Relaxed surfaces of HgGa2Se2S2 (P-4m2)

Miller indices refer to the conventional cell with roughly a = 3.8 Å, c = 11.9 Å. A slab's termination, or an adsorbate's site, needn't be the most stable one. Unless it was free, the lattice is the bulk crystal's, which may come from another functional.

A (001) slab (2 Ga, 1 Hg, 2 S and 2 Se atoms), relaxed in r2SCAN+rVV10:
7
Lattice="3.8255 0 0 0 3.8255 0 0 0 23.2918" pbc="T T F"
S 0 1.913 7.063
Ga 1.913 1.913 8.237
Se 1.913 0 9.844
Hg 0 0 11.646
Se 0 1.913 13.448
Ga 1.913 1.913 15.055
S 1.913 0 16.228

A (001) slab (4 Ga, 2 Hg, 4 S and 4 Se atoms), relaxed in r2SCAN+rVV10 with the first 8 atoms held:
14
Lattice="3.8255 0 0 0 3.8255 0 0 0 34.9996" pbc="T T F"
Hg 0 0 11.646
Se 0 1.913 13.449
Ga 1.913 1.913 15.054
S 1.913 0 16.222
S 0 1.913 18.778
Ga 1.913 1.913 19.946
Se 1.913 0 21.551
Hg 0 0 23.354
S 0 1.913 7.063
Ga 1.913 1.913 8.237
Se 1.913 0 9.844
Se 0 1.913 25.156
Ga 1.913 1.913 26.763
S 1.913 0 27.936
